Relaxed surfaces of ZrMnAl (Cmcm)

Miller indices refer to the conventional cell with roughly a = 5.3 Å, b = 9.2 Å, c = 8.6 Å. A slab's termination, or an adsorbate's site, needn't be the most stable one. Unless it was free, the lattice is the bulk crystal's, which may come from another functional.

A (010) slab (24 Al, 24 Mn and 24 Zr atoms), relaxed in r2SCAN:
72
Lattice="8.5605 0 0 0 10.6014 0 0 0 27.4983" pbc="T T F"
Al 2.14 0.024 7.473
Al 2.14 5.325 7.473
Zr 0.589 2.665 7.812
Zr 3.691 2.665 7.812
Zr 0.589 7.966 7.812
Zr 3.691 7.966 7.812
Mn 6.42 1.373 8.479
Mn 6.42 3.954 8.492
Mn 6.42 6.673 8.479
Mn 6.42 9.255 8.492
Al 0.029 0.009 9.201
Al 4.252 0.009 9.201
Al 0.029 5.309 9.201
Al 4.252 5.309 9.201
Mn 2.14 3.949 9.838
Mn 2.14 9.25 9.838
Mn 2.14 1.317 9.898
Mn 2.14 6.617 9.898
Zr 4.786 2.643 10.622
Zr 8.055 2.643 10.622
Zr 4.786 7.943 10.622
Zr 8.055 7.943 10.622
Al 6.42 5.287 10.866
Al 6.42 10.588 10.866
Al 2.14 2.692 12.068
Al 2.14 7.993 12.068
Zr 0.515 0.034 12.291
Zr 3.765 0.034 12.291
Zr 0.515 5.335 12.291
Zr 3.765 5.335 12.291
Mn 6.42 1.348 13.025
Mn 6.42 3.993 13.043
Mn 6.42 6.649 13.025
Mn 6.42 9.294 13.043
Al 0 2.657 13.749
Al 4.28 2.657 13.749
Al 0 7.958 13.749
Al 4.28 7.958 13.749
Mn 2.14 1.321 14.455
Mn 2.14 3.966 14.473
Mn 2.14 6.622 14.455
Mn 2.14 9.267 14.473
Zr 4.795 5.28 15.207
Zr 8.045 5.28 15.207
Zr 4.795 10.581 15.207
Zr 8.045 10.581 15.207
Al 6.42 2.622 15.43
Al 6.42 7.923 15.43
Al 2.14 0.027 16.633
Al 2.14 5.328 16.633
Zr 0.506 2.672 16.876
Zr 3.775 2.672 16.876
Zr 0.506 7.973 16.876
Zr 3.775 7.973 16.876
Mn 6.42 3.998 17.601
Mn 6.42 9.299 17.601
Mn 6.42 1.365 17.66
Mn 6.42 6.666 17.66
Al 4.309 0.005 18.297
Al 8.532 0.005 18.297
Al 4.309 5.306 18.297
Al 8.532 5.306 18.297
Mn 2.14 1.36 19.006
Mn 2.14 3.942 19.019
Mn 2.14 6.661 19.006
Mn 2.14 9.242 19.019
Zr 4.869 2.649 19.686
Zr 7.971 2.649 19.686
Zr 4.869 7.95 19.686
Zr 7.971 7.95 19.686
Al 6.42 5.291 20.025
Al 6.42 10.591 20.025

A (001) slab (16 Al, 16 Mn and 16 Zr atoms), relaxed in r2SCAN with the first 24 atoms held:
48
Lattice="5.2918 0 0 0.004 9.1839 0 0 0 30.491" pbc="T T F"
Zr 2.609 1.588 11.78
Zr 5.257 6.179 11.78
Al 0 0 12.29
Al 2.648 4.592 12.29
Zr 0.039 3.004 12.8
Zr 2.687 7.596 12.8
Mn 1.279 0.822 14.431
Al 3.832 0.802 14.431
Mn 2.647 3.088 14.431
Al 1.189 5.394 14.431
Mn 3.926 5.414 14.431
Mn 0.003 7.68 14.431
Zr 0.039 3.004 16.061
Zr 2.687 7.596 16.061
Al 0 0 16.571
Al 2.648 4.592 16.571
Zr 2.609 1.588 17.081
Zr 5.257 6.179 17.081
Mn 0.001 1.504 18.711
Mn 1.369 3.77 18.711
Al 4.107 3.79 18.711
Mn 2.649 6.096 18.711
Al 1.463 8.382 18.711
Mn 4.017 8.362 18.711
Zr 0.087 3.003 7.726
Zr 2.735 7.595 7.726
Al 2.721 4.554 7.875
Al 0.077 9.146 7.875
Zr 2.657 1.564 8.654
Zr 0.013 6.156 8.654
Mn 5.277 1.508 10.122
Mn 1.359 3.793 10.114
Mn 2.633 6.1 10.122
Mn 4.007 8.385 10.114
Al 4.083 3.811 10.155
Al 1.439 8.402 10.155
Zr 2.626 1.567 20.333
Zr 5.274 6.159 20.333
Al 5.285 0.004 20.828
Al 2.641 4.596 20.828
Zr 0.05 2.984 21.391
Zr 2.698 7.576 21.391
Mn 2.665 3.06 22.93
Mn 0.021 7.652 22.93
Mn 1.3 0.734 22.989
Al 3.906 0.771 23.019
Mn 3.948 5.326 22.989
Al 1.262 5.362 23.019

A (110) slab (16 Al, 16 Mn and 16 Zr atoms, net moment 7.9 μB), relaxed in r2SCAN:
48
Lattice="5.2918 0 0 0 8.5605 0 0 0 31.9509" pbc="T T F"
Mn 0.035 6.42 7.489
Zr 2.649 4.907 7.689
Zr 2.649 7.933 7.689
Mn 1.31 2.14 8.337
Al 3.802 2.14 8.341
Al 5.287 4.285 9.081
Al 5.287 8.556 9.081
Mn 3.955 6.42 9.845
Al 1.416 6.42 9.926
Mn 5.291 2.14 10.605
Zr 2.684 0.5 10.661
Zr 2.684 3.781 10.661
Zr 5.243 4.784 12.104
Zr 5.243 8.057 12.104
Mn 2.657 6.42 12.17
Al 1.185 2.14 12.88
Mn 3.927 2.14 12.875
Al 2.641 4.282 13.68
Al 2.641 8.559 13.68
Mn 1.363 6.42 14.496
Al 4.102 6.42 14.476
Mn 2.642 2.14 15.188
Zr 0.037 0.512 15.265
Zr 0.037 3.768 15.265
Zr 2.603 4.793 16.686
Zr 2.603 8.048 16.686
Mn 5.289 6.42 16.763
Mn 1.277 2.14 17.455
Al 3.83 2.14 17.475
Al 5.291 0.001 18.271
Al 5.291 4.279 18.271
Al 1.455 6.42 19.071
Mn 4.005 6.42 19.076
Zr 2.688 0.504 19.847
Mn 5.275 2.14 19.781
Zr 2.688 3.776 19.847
Zr 5.248 4.78 21.29
Mn 2.641 6.42 21.346
Zr 5.248 8.061 21.29
Al 1.224 2.14 22.025
Mn 3.976 2.14 22.106
Al 2.645 0.005 22.87
Al 2.645 4.276 22.87
Mn 1.33 6.42 23.614
Al 4.13 6.42 23.61
Zr 5.283 0.627 24.262
Zr 5.283 3.653 24.262
Mn 2.605 2.14 24.462

A (112) slab (16 Al, 16 Mn and 16 Zr atoms, net moment 4.3 μB), relaxed in r2SCAN:
48
Lattice="5.2918 0 0 0.004 12.5549 0 0 0 27.3042" pbc="T T F"
Zr 2.456 0.791 7.827
Al 1.321 10.489 7.983
Mn 3.967 10.52 7.951
Zr 5.28 7.843 8.431
Mn 2.633 3.758 8.515
Al 2.681 6.31 8.86
Al 5.222 12.551 8.943
Mn 2.627 8.828 9.513
Zr 0.054 4.757 9.686
Mn 1.293 2.001 9.96
Al 3.864 2.043 10.035
Zr 2.665 11.761 10.383
Zr 5.224 9.95 10.645
Mn 1.348 7.138 11.033
Al 4.085 7.141 11.048
Zr 2.635 4.435 11.39
Mn 0.013 0.351 11.577
Al 0.023 2.921 12.079
Al 2.63 9.189 12.1
Mn 5.287 5.478 12.602
Zr 2.678 1.407 12.794
Al 1.188 11.219 13.111
Mn 3.924 11.243 13.104
Zr 0.039 8.384 13.557
Zr 2.609 6.649 13.747
Al 1.46 3.814 14.194
Mn 4.016 3.79 14.2
Zr 5.258 1.071 14.51
Mn 2.653 9.555 14.702
Al 0.018 5.844 15.204
Al 2.625 12.112 15.225
Mn 2.631 2.127 15.728
Zr 0.013 10.598 15.914
Mn 1.3 7.895 16.271
Al 3.854 7.892 16.256
Zr 2.715 5.083 16.659
Zr 5.275 3.271 16.921
Al 4.072 0.435 17.269
Mn 1.351 0.477 17.345
Zr 2.593 10.276 17.618
Mn 0.021 6.205 17.791
Al 2.718 2.482 18.361
Al 5.259 8.723 18.444
Mn 0.014 11.275 18.789
Zr 2.66 7.19 18.873
Al 1.327 4.544 19.321
Mn 3.973 4.513 19.353
Zr 0.188 1.687 19.477

A (113) slab (40 Al, 40 Mn and 40 Zr atoms), relaxed in r2SCAN with the first 38 atoms held:
120
Lattice="10.5974 0 0 -2.676 16.2038 0 0 0 26.9176" pbc="T T F"
Al 1.217 2.029 11.283
Al 6.516 2.029 11.283
Mn 3.943 2.125 11.343
Mn 9.242 2.125 11.343
Zr 0.038 15.513 11.511
Zr 5.337 15.513 11.511
Mn 2.697 11.523 12.149
Mn 7.996 11.523 12.149
Al -0.018 7.787 12.346
Al 5.281 7.787 12.346
Mn 2.566 4.052 12.542
Mn 7.865 4.052 12.542
Zr 5.225 0.062 13.18
Zr 10.523 0.062 13.18
Mn 1.32 13.45 13.348
Mn 6.618 13.45 13.348
Al -1.253 13.546 13.408
Al 4.046 13.546 13.408
Zr -0.092 10.649 13.525
Zr 5.207 10.649 13.525
Al 2.64 1.632 13.557
Al 7.939 1.632 13.557
Zr 2.697 8.819 13.588
Zr 7.995 8.819 13.588
Al 3.858 5.923 13.706
Al 9.156 5.923 13.706
Mn 1.285 6.019 13.766
Mn 6.584 6.019 13.766
Zr 0.056 3.203 13.934
Zr 5.355 3.203 13.934
Mn 0.039 15.417 14.572
Mn 5.338 15.417 14.572
Al 2.623 11.681 14.768
Al 7.921 11.681 14.768
Mn -0.092 7.946 14.965
Mn 5.206 7.946 14.965
Zr 2.567 3.955 15.603
Zr 7.865 3.955 15.603
Al 0.073 0.249 7.59
Al 5.372 0.249 7.59
Mn -0.095 12.428 7.798
Mn 5.204 12.428 7.798
Al 3.994 5.777 8.535
Al 9.293 5.777 8.535
Zr 2.58 8.432 8.5
Zr 7.879 8.432 8.5
Mn 1.334 5.669 8.575
Mn 6.632 5.669 8.575
Al 0.028 10.012 8.629
Al 5.327 10.012 8.629
Zr 2.74 0.938 8.818
Zr 8.039 0.938 8.818
Zr -0.094 2.842 8.789
Zr 5.205 2.842 8.789
Al 1.281 14.438 8.785
Al 6.579 14.438 8.785
Mn -1.337 14.553 8.982
Mn 3.961 14.553 8.982
Zr 2.681 11.601 9.202
Zr 7.98 11.601 9.202
Mn 0.021 7.639 9.747
Mn 5.32 7.639 9.747
Al 2.644 3.839 9.862
Al 7.943 3.839 9.862
Mn 5.224 0.17 10.16
Mn 10.523 0.17 10.16
Zr -0.082 12.378 10.732
Zr 5.217 12.378 10.732
Mn -1.356 9.533 10.878
Mn 3.942 9.533 10.878
Al 1.375 9.658 10.984
Al 6.674 9.658 10.984
Zr 2.558 6.775 11.084
Zr 7.857 6.775 11.084
Al 2.622 13.936 11.133
Al 7.92 13.936 11.133
Zr 0.035 4.891 11.156
Zr 5.333 4.891 11.156
Mn 1.329 1.14 15.788
Mn 6.628 1.14 15.788
Al 4.054 1.254 15.809
Al 9.353 1.254 15.809
Al -0.013 5.514 15.967
Al 5.286 5.514 15.967
Zr 0.045 12.689 16.021
Zr 5.343 12.689 16.021
Zr 2.574 14.575 15.951
Zr 7.873 14.575 15.951
Al 1.227 9.805 16.129
Al 6.525 9.805 16.129
Mn -1.339 9.935 16.235
Mn 3.96 9.935 16.235
Zr 2.674 7.099 16.36
Zr 7.973 7.099 16.36
Mn 0.021 3.066 17.089
Mn 5.32 3.066 17.089
Al -0.023 15.621 17.242
Al 5.276 15.621 17.242
Mn 2.579 11.824 17.364
Mn 7.878 11.824 17.364
Zr -0.091 7.853 17.923
Zr 5.208 7.853 17.923
Mn 3.911 4.989 18.103
Mn 9.21 4.989 18.103
Zr 2.572 2.287 18.183
Zr 7.871 2.287 18.183
Zr 0.114 0.415 18.25
Zr 5.413 0.415 18.25
Al 1.304 5.054 18.303
Al 6.603 5.054 18.303
Al 2.568 9.458 18.484
Al 7.867 9.458 18.484
Mn 1.271 13.79 18.539
Mn 6.57 13.79 18.539
Zr 0.021 11.035 18.61
Zr 5.32 11.035 18.61
Al -1.391 13.683 18.566
Al 3.908 13.683 18.566
Mn 2.678 7.045 19.32
Mn 7.976 7.045 19.32

A (100) slab (32 Al, 32 Mn and 32 Zr atoms), relaxed in r2SCAN:
96
Lattice="8.5605 0 0 0 18.337 0 0 0 25.6475" pbc="T T F"
Mn 6.42 4.087 7.563
Mn 2.14 5.107 7.556
Mn 6.42 13.256 7.563
Mn 2.14 14.275 7.556
Al 2.14 7.573 8.841
Al 2.14 16.742 8.841
Al 0.007 0.014 8.908
Al 4.274 0.014 8.908
Al 6.42 1.59 8.862
Al 0.007 9.183 8.908
Al 4.274 9.183 8.908
Al 6.42 10.759 8.862
Zr 0.49 3.077 8.968
Zr 3.79 3.077 8.968
Zr 4.752 6.093 8.976
Zr 8.089 6.093 8.976
Zr 0.49 12.245 8.968
Zr 3.79 12.245 8.968
Zr 4.752 15.261 8.976
Zr 8.089 15.261 8.976
Mn 6.42 8.375 10.13
Mn 6.42 17.544 10.13
Mn 2.14 0.776 10.163
Mn 6.42 3.836 10.162
Mn 2.14 5.35 10.191
Mn 2.14 9.945 10.163
Mn 6.42 13.005 10.162
Mn 2.14 14.518 10.191
Zr 4.798 1.456 11.531
Zr 8.043 1.456 11.531
Al 2.14 2.942 11.475
Al 4.283 4.58 11.516
Al 8.558 4.58 11.516
Zr 0.518 7.692 11.478
Zr 3.763 7.692 11.478
Zr 4.798 10.624 11.531
Zr 8.043 10.624 11.531
Al 2.14 12.11 11.475
Al 4.283 13.748 11.516
Al 8.558 13.748 11.516
Zr 0.518 16.861 11.478
Zr 3.763 16.861 11.478
Al 6.42 6.227 11.561
Al 6.42 15.396 11.561
Mn 2.14 0.758 12.829
Mn 6.42 3.815 12.818
Mn 2.14 5.29 12.849
Mn 6.42 8.45 12.798
Mn 2.14 9.926 12.829
Mn 6.42 12.983 12.818
Mn 2.14 14.459 12.849
Mn 6.42 17.619 12.798
Zr 0.518 3.117 14.117
Zr 3.763 3.117 14.117
Al 2.14 7.513 14.086
Al 0.002 9.161 14.132
Al 4.278 9.161 14.132
Zr 0.518 12.285 14.117
Zr 3.763 12.285 14.117
Al 2.14 16.682 14.086
Al 0.002 18.33 14.132
Al 4.278 18.33 14.132
Al 6.42 1.63 14.172
Zr 4.798 6.049 14.169
Zr 8.043 6.049 14.169
Al 6.42 10.799 14.172
Zr 4.798 15.217 14.169
Zr 8.043 15.217 14.169
Mn 2.14 0.736 15.486
Mn 6.42 3.796 15.485
Mn 2.14 5.366 15.518
Mn 6.42 8.391 15.457
Mn 2.14 9.905 15.486
Mn 6.42 12.965 15.485
Mn 2.14 14.534 15.518
Mn 6.42 17.559 15.457
Zr 4.77 1.495 16.679
Zr 8.071 1.495 16.679
Al 4.287 4.558 16.74
Al 8.554 4.558 16.74
Zr 0.471 7.648 16.672
Zr 3.809 7.648 16.672
Zr 4.77 10.664 16.679
Zr 8.071 10.664 16.679
Al 4.287 13.727 16.74
Al 8.554 13.727 16.74
Zr 0.471 16.817 16.672
Zr 3.809 16.817 16.672
Al 2.14 2.982 16.785
Al 6.42 6.168 16.806
Al 2.14 12.15 16.785
Al 6.42 15.336 16.806
Mn 2.14 0.485 18.084
Mn 6.42 8.634 18.092
Mn 2.14 9.654 18.084
Mn 6.42 17.803 18.092

A (101) slab (40 Al, 40 Mn and 40 Zr atoms), relaxed in r2SCAN:
120
Lattice="13.623 0 0 -1.2713 13.5528 0 0 0 26.3291" pbc="T T F"
Al 12.598 4.956 7.616
Al 5.151 11.732 7.616
Zr 10.69 0.722 8.576
Mn 2.777 2.506 8.627
Zr 5.847 2.916 8.556
Al 1.418 4.921 8.609
Al 8.271 4.965 8.625
Zr 3.242 7.498 8.576
Mn 8.953 9.282 8.627
Zr 12.023 9.693 8.556
Al 0.824 11.742 8.625
Al 7.593 11.697 8.609
Mn 7.422 0.321 8.704
Mn 10.666 3.765 8.72
Mn 5.952 6.134 8.674
Mn -0.026 7.098 8.704
Mn 3.219 10.541 8.72
Mn 12.128 12.91 8.674
Zr 4.493 0.094 8.989
Zr 13.231 2.407 9.041
Zr 10.669 6.871 8.989
Zr 5.784 9.184 9.041
Al 8.501 2.5 9.756
Al 3.863 4.872 9.784
Al 1.054 9.276 9.756
Al 10.039 11.649 9.784
Zr 1.701 0.44 10.679
Zr 12.693 5.049 10.675
Zr 7.877 7.217 10.679
Zr 5.245 11.825 10.675
Mn 12.274 0.229 10.883
Mn 6.476 1.379 10.93
Al 4.116 2.451 10.915
Al 10.923 2.453 10.944
Mn 1.726 3.549 10.868
Mn 9.557 4.726 10.908
Mn 4.827 7.006 10.883
Mn 12.652 8.155 10.93
Al 3.476 9.229 10.944
Al 10.292 9.227 10.915
Mn 7.902 10.325 10.868
Mn 2.11 11.503 10.908
Zr 6.557 4.431 11.151
Zr 1.701 6.647 11.175
Zr -0.89 11.207 11.151
Zr 7.877 13.423 11.175
Al 10.556 6.769 12.013
Al 3.108 13.546 12.013
Al 13.365 2.451 12.089
Al 5.918 9.228 12.089
Zr 8.601 2.596 12.86
Zr 3.731 4.777 12.918
Zr 1.154 9.373 12.86
Zr 9.907 11.553 12.918
Mn 0.765 4.55 13.134
Mn 6.941 11.327 13.134
Al 0 0 13.165
Al 6.812 0 13.165
Mn 11.256 1.11 13.162
Mn 5.411 2.226 13.195
Mn 8.543 5.667 13.167
Al -0.636 6.776 13.165
Al 6.176 6.776 13.165
Mn 3.808 7.886 13.162
Mn 11.587 9.002 13.195
Mn 1.096 12.443 13.167
Zr 2.444 2 13.411
Zr 8.62 8.776 13.411
Zr 11.198 4.18 13.469
Zr 3.751 10.957 13.469
Al 6.434 4.325 14.24
Al -1.013 11.102 14.24
Al 9.243 0.007 14.316
Al 1.796 6.784 14.316
Zr 4.475 0.13 15.154
Zr 13.242 2.346 15.178
Zr 10.651 6.906 15.154
Zr 5.795 9.122 15.178
Mn 10.242 2.05 15.421
Al 2.06 4.326 15.414
Al 8.876 4.324 15.385
Mn -0.3 5.398 15.399
Mn 7.525 6.547 15.446
Mn 2.795 8.827 15.421
Al 1.429 11.1 15.385
Al 8.236 11.102 15.414
Mn 5.876 12.174 15.399
Mn 0.078 13.324 15.446
Mn 4.45 3.228 15.461
Mn 10.626 10.004 15.461
Zr 4.475 6.336 15.65
Zr 10.651 13.113 15.65
Zr 7.106 1.728 15.654
Zr -0.341 8.504 15.654
Al 2.312 1.904 16.545
Al 8.488 8.681 16.545
Al 11.298 4.276 16.574
Al 3.851 11.053 16.574
Zr 6.568 4.369 17.288
Zr 1.683 6.682 17.341
Zr -0.88 11.146 17.288
Zr 7.859 13.458 17.341
Mn 9.133 3.011 17.609
Mn 12.377 6.455 17.625
Mn 1.686 9.788 17.609
Mn 4.93 13.231 17.625
Mn 0.224 0.643 17.655
Al 11.528 1.811 17.705
Al 4.758 1.856 17.721
Mn 3.399 4.271 17.702
Mn 6.4 7.419 17.655
Al 4.081 8.587 17.705
Al 10.934 8.632 17.721
Mn 9.575 11.047 17.702
Zr 0.329 3.86 17.773
Zr 9.109 6.055 17.753
Zr 6.504 10.636 17.773
Zr 1.662 12.831 17.753
Al 7.201 1.821 18.713
Al -0.246 8.597 18.713
